Relaxed crystal structures

Bi2S3 (Pnma), relaxed in PBE:
{"group": "Pnma", "cell": {"a": 11.853, "b": 4.02, "c": 11.184}, "sites": [["Bi", "4c", 0.021, 0.25, 0.1729], ["Bi", "4c", 0.3459, 0.25, 0.9675], ["S", "4c", 0.0468, 0.25, 0.6299], ["S", "4c", 0.2099, 0.25, 0.3097], ["S", "4c", 0.3776, 0.25, 0.5538]]}

AgBiS2 (R-3m), relaxed in PBE:
{"group": "R-3m", "cell": {"a": 4.049, "c": 19.086}, "sites": [["Ag", "3a", 0, 0, 0], ["Bi", "3b", 0, 0, 0.5], ["S", "6c", 0, 0, 0.2529]]}

AgBiS2 (P3121), relaxed in PBE:
{"group": "P3_121", "cell": {"a": 4.143, "c": 19.416}, "sites": [["Ag", "3a", 0.3391, 0, "1/3"], ["Bi", "3b", 0.2379, 0, "5/6"], ["S", "6c", 0.1585, 0.4918, 0.4176]]}

Bi2Ge2S5 (P-3m1), relaxed in PBE:
{"group": "P-3m1", "cell": {"a": 3.967, "c": 16.848}, "sites": [["S", "1a", 0, 0, 0], ["Ge", "2d", "1/3", "2/3", 0.0916], ["S", "2d", "2/3", "1/3", 0.1813], ["Bi", "2c", 0, 0, 0.2963], ["S", "2d", "1/3", "2/3", 0.3842]]}

BiInS3 (Pnma), relaxed in PBE:
{"group": "Pnma", "cell": {"a": 9.579, "b": 3.975, "c": 13.289}, "sites": [["In", "4c", 0.1521, 0.25, 0.0434], ["Bi", "4c", 0.5213, 0.25, 0.8529], ["S", "4c", 0.3069, 0.25, 0.2038], ["S", "4c", 0.1619, 0.25, 0.4742], ["S", "4c", -0.0038, 0.25, 0.8848]]}

LaInS3 (Pnma), relaxed in PBE:
{"group": "Pnma", "cell": {"a": 8.056, "b": 4.053, "c": 13.698}, "sites": [["In", "4c", 0.1624, 0.25, 0.0592], ["La", "4c", 0.4043, 0.25, 0.8308], ["S", "4c", 0.3198, 0.25, 0.2185], ["S", "4c", 0.1476, 0.25, 0.4887], ["S", "4c", 0.0248, 0.25, 0.8837]]}

AgBiS2 (I41/amd), relaxed in PBE:
{"group": "I4_1/amd", "origin": 1, "cell": {"a": 5.611, "c": 11.645}, "sites": [["Ag", "4a", 0, 0, 0], ["Bi", "4b", 0, 0, 0.5], ["S", "8e", 0, 0, 0.2559]]}

LiBiS2 (I41/amd), relaxed in PBE:
{"group": "I4_1/amd", "origin": 1, "cell": {"a": 5.58, "c": 11.261}, "sites": [["Li", "4a", 0, 0, 0], ["Bi", "4b", 0, 0, 0.5], ["S", "8e", 0, 0, 0.2483]]}

Ag5Bi3S7 (R3m), relaxed in PBE:
{"group": "R3m", "cell": {"a": 4.112, "c": 68.286}, "sites": [["S", "3a", 0, 0, 0], ["Bi", "3a", 0, 0, 0.6912], ["S", "3a", 0, 0, 0.3805], ["Ag", "3a", 0, 0, 0.0716], ["S", "3a", 0, 0, 0.7583], ["Bi", "3a", 0, 0, 0.4492], ["S", "3a", 0, 0, 0.1389], ["Ag", "3a", 0, 0, 0.8292], ["S", "3a", 0, 0, 0.5164], ["Bi", "3a", 0, 0, 0.2073], ["S", "3a", 0, 0, 0.897], ["Ag", "3a", 0, 0, 0.5869], ["S", "3a", 0, 0, 0.2753], ["Ag", "3a", 0, 0, 0.9533], ["Ag", "3a", 0, 0, 0.313]]}
